Relaxed point defects in Y2PtGe (P21/m)

Each is one defect in a periodic cell, named by the atoms that it adds and removes. Nearby atoms may have rearranged, and its site needn't be the most stable one. Unless it was free, the lattice is the bulk crystal's, which may come from another functional.

One interstitial O atom (Ge16OPt16Y32), relaxed in PBEsol with the lattice free:
65
Lattice="-11.519 -0.005 -0.0028 -8.8314 -8.5083 -7.2888 8.8238 -8.4975 7.2851" pbc="T T T"
Ge -13.256 -9.569 -5.793
Ge -7.5 -9.563 -5.791
Pt -11.625 -7.461 -5.194
Pt -17.376 -7.446 -5.186
Y -14.526 -11.687 -4.083
Y -8.769 -11.689 -4.084
Y -14.545 -7.464 -4.069
Y -8.773 -7.441 -4.084
Y -11.578 -9.575 -3.217
Y -5.824 -9.563 -3.216
Y -11.579 -5.376 -3.197
Y -5.809 -5.302 -3.228
Pt -8.725 -13.82 -2.119
Pt -2.957 -13.823 -2.119
Pt -8.729 -9.563 -2.12
Pt -2.984 -9.567 -2.111
Pt -8.743 -5.317 -2.111
Pt -2.962 -5.319 -2.117
Ge -12.852 -11.691 -1.486
Ge -7.096 -11.696 -1.516
Ge -12.851 -7.45 -1.516
Ge -7.09 -7.42 -1.531
Ge -12.825 -3.198 -1.536
Ge -7.063 -3.202 -1.486
Y -4.231 -15.969 -0.654
Y -4.251 -11.7 -0.661
Y -9.994 -15.942 -0.63
Y -9.996 -11.688 -0.638
Y -9.996 -7.437 -0.623
Y -4.235 -7.425 -0.62
Y -9.98 -3.204 -0.608
Y -4.219 -3.186 -0.623
Y -1.526 -13.896 0.56
Y -7.306 -13.825 0.595
Y -7.27 -9.544 0.581
Y -1.5 -9.542 0.628
Y -7.273 -5.313 0.614
Y -1.518 -5.314 0.609
Y -7.271 -1.06 0.624
Y -1.513 -1.069 0.599
Ge -4.447 -13.865 1.484
Ge 1.31 -13.813 1.488
Ge -4.463 -9.533 1.472
Ge 1.405 -9.528 1.469
Ge -4.427 -5.294 1.501
Ge 1.332 -5.32 1.516
Pt -3.047 -11.869 1.983
Pt -8.524 -11.693 2.067
Pt -8.525 -7.426 2.099
Pt -2.808 -7.395 2.093
Pt -8.546 -3.188 2.108
Pt -2.778 -3.182 2.1
O -1.517 -10.541 2.546
Y -5.721 -11.699 3.203
Y 0.149 -11.652 3.22
Y 0.071 -7.455 3.216
Y -5.694 -7.438 3.193
Y -2.717 -9.566 4.056
Y 3.023 -9.561 4.058
Y -2.738 -5.307 4.066
Y 3.025 -5.313 4.067
Pt 5.862 -9.57 5.157
Pt 0.177 -9.549 5.268
Ge -4.01 -7.457 5.748
Ge 1.764 -7.42 5.778
